Relaxed structures from a DFT study of an adatom of Al on free-standing monolayer 2H-WSe2

They can include metastable forms and reference structures, such as a clean host or a free molecule. Learned potentials proposed many of the starting structures, and made any amorphous part.

A slab (AlSe72W36, charge +1), relaxed in rev-vdW-DF2:
109
Lattice="19.8263 0 0 -9.9132 17.1701 0 0 0 19" pbc="T T F"
Se 0.003 1.898 6.838
Se 3.306 1.906 6.826
Se 6.61 1.907 6.818
Se 9.913 1.907 6.818
Se 13.217 1.905 6.827
Se 16.521 1.899 6.839
Se -1.652 4.761 6.829
Se 1.653 4.767 6.823
Se 4.958 4.768 6.819
Se 8.262 4.768 6.818
Se 11.565 4.768 6.82
Se 14.869 4.767 6.824
Se -3.306 7.63 6.823
Se 0.001 7.63 6.823
Se 3.307 7.631 6.823
Se 6.611 7.63 6.826
Se 9.912 7.63 6.827
Se 13.216 7.631 6.823
Se -4.964 10.496 6.829
Se -1.652 10.493 6.823
Se 1.658 10.496 6.828
Se 4.965 10.494 6.839
Se 8.261 10.49 6.839
Se 11.557 10.495 6.838
Se -6.615 13.36 6.838
Se -3.305 13.355 6.823
Se 0.002 13.355 6.823
Se 3.311 13.36 6.839
Se -8.258 16.217 6.838
Se -4.957 16.217 6.827
Se -1.652 16.216 6.82
Se 1.653 16.217 6.826
Se 4.956 16.216 6.84
Se 6.621 13.36 6.879
Se 9.903 13.36 6.88
Se 8.261 16.203 6.88
W 0.025 0.001 8.532
W 3.312 0.004 8.516
W 6.612 0.002 8.503
W 9.911 0.002 8.503
W 13.211 0.003 8.516
W 16.499 0.002 8.532
W 1.659 2.864 8.511
W 4.961 2.862 8.503
W 8.262 2.861 8.5
W 11.562 2.862 8.503
W 14.865 2.863 8.511
W 18.175 2.856 8.518
W 0.002 5.721 8.505
W 3.307 5.721 8.503
W 6.611 5.719 8.503
W 9.913 5.719 8.503
W 13.216 5.722 8.504
W 16.52 5.722 8.506
W -1.653 8.584 8.503
W 1.654 8.584 8.505
W 4.957 8.578 8.511
W 8.261 8.576 8.516
W 11.565 8.579 8.511
W 14.868 8.583 8.506
W -3.305 11.448 8.506
W 0 11.448 8.506
W 3.308 11.448 8.518
W 6.619 11.425 8.532
W 9.903 11.424 8.532
W 13.213 11.449 8.518
W -8.246 14.328 8.532
W -4.951 14.311 8.511
W -1.652 14.31 8.504
W 1.648 14.311 8.511
W 4.943 14.327 8.532
W 8.262 14.308 8.575
Se 0.012 1.924 10.201
Se 3.316 1.916 10.192
Se 6.613 1.909 10.185
Se 9.91 1.909 10.185
Se 13.208 1.916 10.192
Se 16.512 1.924 10.201
Se -1.652 4.773 10.19
Se 1.656 4.774 10.189
Se 4.959 4.768 10.185
Se 8.261 4.764 10.185
Se 11.564 4.768 10.186
Se 14.867 4.774 10.189
Se -3.304 7.631 10.186
Se -0.001 7.631 10.186
Se 3.301 7.625 10.188
Se 6.606 7.616 10.192
Se 9.916 7.617 10.192
Se 13.221 7.625 10.189
Se -4.953 10.49 10.189
Se -1.653 10.491 10.186
Se 1.648 10.49 10.19
Se 4.947 10.474 10.201
Se 8.261 10.46 10.219
Se 11.574 10.474 10.201
Se 6.561 13.326 10.222
Se 9.963 13.326 10.223
Se -6.588 13.355 10.201
Se -3.298 13.354 10.189
Se -0.006 13.354 10.189
Se 3.285 13.355 10.201
Se -8.233 16.232 10.219
Se -4.943 16.22 10.192
Se -1.652 16.218 10.186
Se 1.639 16.22 10.193
Se 4.93 16.231 10.219
Se 8.261 16.272 10.223
Al 8.264 14.308 12.182

A slab (AlSe72W36, net moment 1 μB), relaxed in rev-vdW-DF2:
109
Lattice="19.8263 0 0 -9.9132 17.1701 0 0 0 19" pbc="T T F"
Se 0 1.893 6.848
Se 3.297 1.909 6.83
Se 6.609 1.909 6.817
Se 9.913 1.909 6.81
Se 13.217 1.908 6.817
Se 16.529 1.909 6.831
Se -1.652 4.762 6.831
Se 1.652 4.762 6.831
Se 4.956 4.77 6.82
Se 8.262 4.771 6.814
Se 11.564 4.771 6.814
Se 14.87 4.77 6.819
Se -3.303 7.628 6.822
Se 0 7.624 6.822
Se 3.303 7.628 6.822
Se 6.61 7.632 6.818
Se 9.913 7.632 6.814
Se 13.216 7.632 6.818
Se -4.959 10.494 6.819
Se -1.652 10.491 6.819
Se 1.652 10.491 6.819
Se 4.959 10.494 6.819
Se 8.265 10.497 6.824
Se 11.561 10.497 6.824
Se 9.913 13.35 6.801
Se -6.622 13.358 6.833
Se -3.312 13.356 6.824
Se 0 13.353 6.816
Se 3.312 13.356 6.824
Se 6.622 13.358 6.832
Se -4.956 16.222 6.819
Se -1.652 16.216 6.815
Se 1.652 16.216 6.814
Se 4.956 16.222 6.819
Se -8.272 16.217 6.861
Se 8.272 16.217 6.86
W 3.327 0.01 8.508
W 6.613 0.001 8.499
W 9.913 0.004 8.495
W 13.213 0.001 8.499
W 16.5 0.009 8.508
W -1.651 2.858 8.521
W 1.651 2.858 8.521
W 4.963 2.865 8.504
W 8.266 2.863 8.495
W 11.56 2.862 8.495
W 14.863 2.866 8.504
W 0 5.723 8.512
W 3.308 5.722 8.506
W 6.611 5.722 8.498
W 9.913 5.724 8.496
W 13.216 5.722 8.498
W 16.518 5.722 8.506
W -4.958 8.586 8.5
W -1.649 8.583 8.503
W 1.649 8.583 8.503
W 4.958 8.586 8.5
W 8.265 8.582 8.5
W 11.561 8.582 8.5
W -3.306 11.443 8.501
W 0 11.447 8.5
W 3.306 11.443 8.501
W 6.609 11.442 8.505
W 13.217 11.442 8.505
W 9.913 11.461 8.511
W -4.961 14.321 8.506
W -1.65 14.309 8.498
W 1.65 14.309 8.498
W 4.961 14.321 8.506
W 8.302 14.278 8.518
W 11.524 14.277 8.518
W 0 0.009 8.555
Se 0 1.938 10.231
Se 3.319 1.915 10.198
Se 6.62 1.909 10.181
Se 9.913 1.91 10.18
Se 13.206 1.909 10.181
Se 16.506 1.915 10.198
Se -1.659 4.78 10.197
Se 1.659 4.78 10.197
Se 4.964 4.773 10.185
Se 8.265 4.77 10.179
Se 11.562 4.77 10.179
Se 14.863 4.773 10.185
Se -3.306 7.632 10.183
Se 0 7.633 10.19
Se 3.306 7.632 10.183
Se 6.611 7.63 10.18
Se 9.913 7.628 10.182
Se 13.215 7.63 10.18
Se -4.956 10.491 10.184
Se -1.651 10.493 10.183
Se 1.651 10.493 10.183
Se 4.956 10.491 10.185
Se 8.261 10.487 10.186
Se 11.566 10.487 10.186
Se -6.611 13.345 10.186
Se 6.61 13.345 10.186
Se 9.913 13.338 10.239
Se -3.304 13.355 10.179
Se 0 13.355 10.181
Se 3.304 13.355 10.179
Se -8.222 16.191 10.213
Se -4.938 16.222 10.192
Se -1.647 16.218 10.179
Se 1.647 16.218 10.18
Se 4.938 16.221 10.192
Se 8.223 16.192 10.213
Al 9.917 16.926 12.199

A slab (AlSe72W36, charge -1), relaxed in rev-vdW-DF2:
109
Lattice="19.8263 0 0 -9.9132 17.1701 0 0 0 19" pbc="T T F"
Se 9.912 13.329 6.772
Se 0 1.877 6.908
Se 3.293 1.906 6.896
Se 6.61 1.912 6.884
Se 9.913 1.91 6.879
Se 13.216 1.912 6.885
Se 16.534 1.906 6.897
Se -1.65 4.756 6.904
Se 1.65 4.756 6.904
Se 4.955 4.769 6.891
Se 8.263 4.775 6.884
Se 11.564 4.775 6.884
Se 14.871 4.769 6.891
Se -3.302 7.626 6.893
Se 0 7.621 6.891
Se 3.302 7.626 6.893
Se 6.612 7.637 6.89
Se 9.913 7.635 6.882
Se 13.215 7.637 6.89
Se -4.963 10.498 6.885
Se -1.653 10.49 6.89
Se 1.653 10.49 6.89
Se 4.963 10.498 6.885
Se 8.273 10.507 6.901
Se 11.554 10.507 6.9
Se -6.638 13.374 6.916
Se -3.31 13.354 6.887
Se 0 13.353 6.883
Se 3.31 13.354 6.887
Se 6.637 13.373 6.916
Se -8.269 16.2 6.937
Se -4.949 16.224 6.881
Se -1.651 16.216 6.883
Se 1.652 16.216 6.883
Se 4.949 16.224 6.881
Se 8.27 16.201 6.936
W 0 0.01 8.623
W 3.347 0.011 8.573
W 6.614 0.004 8.566
W 9.913 0.005 8.562
W 13.213 0.004 8.566
W 16.481 0.009 8.573
W -1.642 2.846 8.591
W 1.642 2.845 8.591
W 4.958 2.861 8.573
W 8.267 2.865 8.564
W 11.559 2.865 8.564
W 14.868 2.861 8.573
W 0 5.721 8.582
W 3.308 5.719 8.576
W 6.61 5.724 8.568
W 9.913 5.729 8.566
W 13.217 5.724 8.568
W 16.518 5.719 8.576
W -4.957 8.591 8.57
W -1.646 8.58 8.572
W 1.646 8.58 8.572
W 4.957 8.591 8.57
W 8.272 8.582 8.57
W 11.554 8.582 8.57
W -3.31 11.444 8.569
W 0 11.448 8.568
W 3.309 11.444 8.569
W 6.609 11.443 8.572
W 13.217 11.443 8.572
W 9.913 11.525 8.582
W 8.402 14.233 8.581
W 11.422 14.232 8.581
W -4.94 14.335 8.572
W -1.651 14.304 8.566
W 1.651 14.304 8.566
W 4.941 14.335 8.572
Se 6.621 1.91 10.25
Se 9.913 1.909 10.247
Se 13.206 1.91 10.25
Se 8.265 4.773 10.248
Se 11.561 4.773 10.248
Se 6.612 7.635 10.248
Se 13.214 7.635 10.248
Se -1.652 10.494 10.249
Se 1.652 10.494 10.249
Se -6.631 13.363 10.232
Se 0 13.355 10.249
Se 6.63 13.362 10.233
Se -1.647 16.218 10.245
Se 1.647 16.218 10.245
Se 0 1.917 10.311
Se 3.314 1.908 10.269
Se 16.513 1.907 10.268
Se -1.656 4.772 10.265
Se 1.656 4.772 10.265
Se 4.963 4.77 10.253
Se 14.864 4.77 10.253
Se -3.305 7.632 10.251
Se 0 7.631 10.26
Se 3.305 7.631 10.251
Se 9.913 7.631 10.256
Se -4.96 10.496 10.254
Se 4.96 10.496 10.254
Se 8.266 10.5 10.251
Se 11.56 10.5 10.251
Se -3.304 13.353 10.251
Se 3.304 13.353 10.251
Se -8.217 16.178 10.278
Se -4.931 16.225 10.262
Se 4.931 16.224 10.262
Se 8.218 16.178 10.279
Se 9.912 13.341 10.409
Al 9.917 16.772 12.228
